Relaxed surfaces of TiSe5 (Cmcm)

Miller indices refer to the conventional cell with roughly a = 3.6 Å, b = 14.3 Å, c = 12.4 Å. A slab's termination, or an adsorbate's site, needn't be the most stable one. Unless it was free, the lattice is the bulk crystal's, which may come from another functional.

A (010) slab with Se22 beyond the crystal's formula (42 Se and 4 Ti atoms), relaxed in r2SCAN+rVV10:
46
Lattice="7.1309 0 0 0 12.1831 0 0 0 29.0654" pbc="T T F"
Se 2.765 0.885 7.157
Se 2.765 5.206 7.157
Se 4.808 1.802 7.502
Se 4.808 4.29 7.502
Se 6.216 7.255 7.816
Se 6.216 11.019 7.816
Se 5.101 9.137 8.642
Se 2.369 6.312 9.252
Se 2.369 11.962 9.252
Se 0.097 0.153 9.495
Se 0.097 5.938 9.495
Se 5.34 7.972 12.147
Se 5.34 10.302 12.147
Se 1.793 7.973 12.153
Se 1.793 10.301 12.153
Se 3.571 3.046 13.468
Se 7.126 3.046 13.458
Ti 3.572 9.137 13.678
Ti 7.124 9.137 13.662
Se 1.783 0.759 14.054
Se 5.348 0.764 14.06
Se 1.783 5.332 14.054
Se 5.348 5.328 14.06
Se 0 6.856 15.005
Se 3.565 6.851 15.012
Se 0 11.419 15.005
Se 3.565 11.424 15.012
Ti 1.776 3.046 15.387
Ti 5.356 3.046 15.404
Se 1.777 9.137 15.597
Se 5.353 9.137 15.607
Se 0.009 1.881 16.918
Se 3.555 1.882 16.913
Se 0.009 4.211 16.918
Se 3.555 4.21 16.913
Se 5.251 6.245 19.571
Se 5.251 12.03 19.571
Se 2.979 0.221 19.813
Se 2.979 5.871 19.813
Se 0.247 3.046 20.423
Se 6.263 1.164 21.25
Se 6.263 4.928 21.25
Se 0.54 7.893 21.563
Se 0.54 10.381 21.563
Se 2.583 6.977 21.908
Se 2.583 11.298 21.908

A (010) slab with Se8 beyond the crystal's formula (28 Se and 4 Ti atoms), relaxed in r2SCAN+rVV10:
32
Lattice="7.1309 0 0 0 12.1831 0 0 0 29.0654" pbc="T T F"
Se 3.738 2.156 8.857
Se 0.124 0.686 9.99
Se 5.634 2.621 10.01
Se 2.083 1.598 10.702
Se 1.782 10.273 12.034
Se 1.776 7.942 12.089
Se 5.339 7.968 12.064
Se 5.346 10.299 12.061
Se 0.004 3.043 13.545
Se 3.575 3.057 13.557
Ti 3.56 9.13 13.592
Ti 7.129 9.134 13.587
Se 1.783 0.77 14.109
Se 5.343 0.784 14.08
Se 1.786 5.313 14.085
Se 5.35 5.318 14.082
Se 3.563 6.863 14.982
Se 7.128 6.868 14.979
Se 0 11.412 14.957
Se 3.571 11.397 14.986
Ti 1.784 3.048 15.478
Ti 5.354 3.052 15.474
Se 1.779 9.138 15.52
Se 5.339 9.124 15.508
Se 0.001 1.911 17.032
Se 3.567 1.884 17.005
Se 0.006 4.241 16.975
Se 3.574 4.215 17
Se 6.83 10.587 18.364
Se 3.28 9.565 19.057
Se 1.659 11.5 19.073
Se 5.176 10.03 20.21

A (010) slab (10 Se and 2 Ti atoms), relaxed in RPBE:
12
Lattice="3.5654 0 0 0 12.1831 0 0 0 19.5867" pbc="T T F"
Se 0 7.958 7.253
Se 0 10.316 7.253
Se 1.783 3.046 8.803
Ti 1.783 9.137 8.807
Se 0 0.798 9.344
Se 0 5.294 9.344
Se 1.783 6.889 10.242
Se 1.783 11.386 10.242
Ti 0 3.046 10.78
Se 0 9.137 10.784
Se 1.783 1.867 12.333
Se 1.783 4.225 12.333

A (010) slab with C added as an adsorbate (1 C, 20 Se and 4 Ti atoms), relaxed in RPBE with the first 12 atoms held:
25
Lattice="7.1309 0 0 0 12.1831 0 0 0 19.5867" pbc="T T F"
Se 0 7.958 6.003
Se 3.565 7.958 6.003
Se 0 10.316 6.003
Se 3.565 10.316 6.003
Se 1.783 3.046 7.553
Se 5.348 3.046 7.553
Ti 1.783 9.137 7.557
Ti 5.348 9.137 7.557
Se 0 0.798 8.094
Se 3.565 0.798 8.094
Se 0 5.294 8.094
Se 3.565 5.294 8.094
Se 1.794 6.888 8.992
Se 5.357 6.91 8.984
Se 1.773 11.379 8.996
Se 5.328 11.368 8.972
Ti 3.621 3.076 9.546
Se 0.002 9.144 9.533
Se 3.566 9.138 9.534
Ti 7.127 3.01 9.576
C 5.129 2.369 10.836
Se 1.947 1.877 11.143
Se 1.753 4.225 11.107
Se 5.313 4.303 11.069
Se 6.069 1.172 11.807

A (010) slab with C added as an adsorbate (1 C, 20 Se and 4 Ti atoms, net moment 0.3 μB), relaxed in RPBE with the first 12 atoms held:
25
Lattice="7.1309 0 0 0 12.1831 0 0 0 19.5867" pbc="T T F"
Se 0 7.958 6.003
Se 3.565 7.958 6.003
Se 0 10.316 6.003
Se 3.565 10.316 6.003
Se 1.783 3.046 7.553
Se 5.348 3.046 7.553
Ti 1.783 9.137 7.557
Ti 5.348 9.137 7.557
Se 0 0.798 8.094
Se 3.565 0.798 8.094
Se 0 5.294 8.094
Se 3.565 5.294 8.094
Se 1.794 6.883 8.991
Se 5.337 6.882 8.99
C 7.127 9.138 9.022
Se 1.792 11.389 8.99
Se 5.338 11.39 8.988
Ti 0 3.045 9.531
Ti 3.566 3.046 9.539
Se 3.565 9.136 9.55
Se 7.13 9.13 10.831
Se 1.783 1.865 11.085
Se 5.348 1.865 11.086
Se 1.78 4.224 11.09
Se 5.35 4.225 11.09

A (010) slab with C added as an adsorbate (1 C, 20 Se and 4 Ti atoms), relaxed in RPBE with the first 12 atoms held:
25
Lattice="7.1309 0 0 0 12.1831 0 0 0 19.5867" pbc="T T F"
Se 0 7.958 6.003
Se 3.565 7.958 6.003
Se 0 10.316 6.003
Se 3.565 10.316 6.003
Se 1.783 3.046 7.553
Se 5.348 3.046 7.553
Ti 1.783 9.137 7.557
Ti 5.348 9.137 7.557
Se 0 0.798 8.094
Se 3.565 0.798 8.094
Se 0 5.294 8.094
Se 3.565 5.294 8.094
Se 5.349 6.93 8.946
Se 5.35 11.345 8.946
Se 1.783 6.893 8.998
Se 1.784 11.382 8.999
Se 0.005 9.138 9.539
Se 3.562 9.138 9.539
Ti 3.635 3.046 9.574
Ti 7.064 3.046 9.575
Se 5.347 1.526 11.034
Se 5.35 4.566 11.033
Se 1.783 1.87 11.089
Se 1.785 4.221 11.089
C 5.341 3.047 12.155

A (010) slab (20 Se and 4 Ti atoms), relaxed in RPBE with the first 12 atoms held:
24
Lattice="7.1309 0 0 0 12.1831 0 0 0 19.5867" pbc="T T F"
Se 0 7.958 6.003
Se 3.565 7.958 6.003
Se 0 10.316 6.003
Se 3.565 10.316 6.003
Se 1.783 3.046 7.553
Se 5.348 3.046 7.553
Ti 1.783 9.137 7.557
Ti 5.348 9.137 7.557
Se 0 0.798 8.094
Se 3.565 0.798 8.094
Se 0 5.294 8.094
Se 3.565 5.294 8.094
Se 1.794 6.894 8.994
Se 5.36 6.896 8.992
Se 1.771 11.379 8.996
Se 5.336 11.384 8.996
Ti 3.563 3.049 9.53
Ti 7.129 3.047 9.532
Se 0.001 9.138 9.536
Se 3.566 9.136 9.535
Se 1.789 1.88 11.094
Se 5.354 1.857 11.08
Se 1.774 4.239 11.074
Se 5.338 4.216 11.094

A (010) slab with O added as an adsorbate (1 O, 20 Se and 4 Ti atoms), relaxed in RPBE with the first 12 atoms held:
25
Lattice="7.1309 0 0 0 12.1831 0 0 0 19.5867" pbc="T T F"
Se 0 7.958 6.003
Se 3.565 7.958 6.003
Se 0 10.316 6.003
Se 3.565 10.316 6.003
Se 1.783 3.046 7.553
Se 5.348 3.046 7.553
Ti 1.783 9.137 7.557
Ti 5.348 9.137 7.557
Se 0 0.798 8.094
Se 3.565 0.798 8.094
Se 0 5.294 8.094
Se 3.565 5.294 8.094
Se 1.777 6.893 8.993
Se 5.351 6.895 8.994
Se 1.781 11.385 9.005
Se 5.351 11.386 9.005
Ti 3.568 3.068 9.497
Se 0 9.143 9.538
Se 3.566 9.159 9.535
Ti 0 2.942 9.618
O 0.018 1.843 10.941
Se 1.869 4.318 11.05
Se 5.271 4.316 11.049
Se 2.323 2.08 11.684
Se 4.803 2.087 11.704

A (010) slab with O added as an adsorbate (1 O, 20 Se and 4 Ti atoms), relaxed in RPBE with the first 12 atoms held:
25
Lattice="7.1309 0 0 0 12.1831 0 0 0 19.5867" pbc="T T F"
Se 0 7.958 6.003
Se 3.565 7.958 6.003
Se 0 10.316 6.003
Se 3.565 10.316 6.003
Se 1.783 3.046 7.553
Se 5.348 3.046 7.553
Ti 1.783 9.137 7.557
Ti 5.348 9.137 7.557
Se 0 0.798 8.094
Se 3.565 0.798 8.094
Se 0 5.294 8.094
Se 3.565 5.294 8.094
Se 1.783 6.917 8.99
Se 5.349 6.869 8.969
Se 5.348 11.324 9.022
Se 1.782 11.453 8.959
Ti 0.017 3.045 9.548
Ti 3.548 3.045 9.548
Se 3.579 9.082 9.518
Se 7.117 9.082 9.518
O 1.78 11.604 10.634
Se 1.782 1.896 11.131
Se 5.348 1.866 11.086
Se 5.348 4.221 11.084
Se 1.783 4.283 11.056

A (010) slab with O added as an adsorbate (1 O, 20 Se and 4 Ti atoms), relaxed in RPBE with the first 12 atoms held:
25
Lattice="7.1309 0 0 0 12.1831 0 0 0 19.5867" pbc="T T F"
Se 0 7.958 6.003
Se 3.565 7.958 6.003
Se 0 10.316 6.003
Se 3.565 10.316 6.003
Se 1.783 3.046 7.553
Se 5.348 3.046 7.553
Ti 1.783 9.137 7.557
Ti 5.348 9.137 7.557
Se 0 0.798 8.094
Se 3.565 0.798 8.094
Se 0 5.294 8.094
Se 3.565 5.294 8.094
Se 1.784 6.899 8.996
Se 5.35 6.896 8.983
Se 1.784 11.373 8.995
Se 5.35 11.377 8.98
Se 0.002 9.136 9.537
Se 3.565 9.138 9.536
Ti 3.588 3.046 9.566
Ti 7.112 3.047 9.564
Se 5.343 1.607 11.025
Se 5.344 4.48 11.029
Se 1.778 1.87 11.101
Se 1.78 4.223 11.103
O 5.4 3.04 12.258

A (010) slab with O added as an adsorbate (1 O, 20 Se and 4 Ti atoms), relaxed in RPBE with the first 12 atoms held:
25
Lattice="7.1309 0 0 0 12.1831 0 0 0 19.5867" pbc="T T F"
Se 0 7.958 6.003
Se 3.565 7.958 6.003
Se 0 10.316 6.003
Se 3.565 10.316 6.003
Se 1.783 3.046 7.553
Se 5.348 3.046 7.553
Ti 1.783 9.137 7.557
Ti 5.348 9.137 7.557
Se 0 0.798 8.094
Se 3.565 0.798 8.094
Se 0 5.294 8.094
Se 3.565 5.294 8.094
Se 1.779 6.924 8.943
Se 1.811 11.324 8.929
Se 5.324 11.338 8.933
Se 5.343 6.926 8.952
Se 0 9.149 9.529
Se 3.566 9.116 9.547
Ti 3.559 3.191 9.614
O 0.055 1.349 9.72
Ti 0.004 3.326 9.866
Se 1.861 4.717 11.058
Se 5.286 4.688 11.087
Se 1.862 2.424 11.549
Se 5.244 2.376 11.493

A (010) slab with N added as an adsorbate (1 N, 20 Se and 4 Ti atoms, net moment 0.4 μB), relaxed in RPBE with the first 12 atoms held:
25
Lattice="7.1309 0 0 0 12.1831 0 0 0 19.5867" pbc="T T F"
Se 0 7.958 6.003
Se 3.565 7.958 6.003
Se 0 10.316 6.003
Se 3.565 10.316 6.003
Se 1.783 3.046 7.553
Se 5.348 3.046 7.553
Ti 1.783 9.137 7.557
Ti 5.348 9.137 7.557
Se 0 0.798 8.094
Se 3.565 0.798 8.094
Se 0 5.294 8.094
Se 3.565 5.294 8.094
Se 1.775 6.922 8.954
Se 5.345 6.888 8.999
Se 1.774 11.36 8.953
Se 5.347 11.388 8.996
Se 3.568 9.138 9.533
Se 7.129 9.13 9.532
Ti 3.548 3.047 9.581
Ti 0.091 3.047 9.687
Se 1.85 1.563 11.009
Se 1.855 4.529 11.009
Se 5.317 1.878 11.145
Se 5.322 4.226 11.135
N 0.938 3.047 11.731
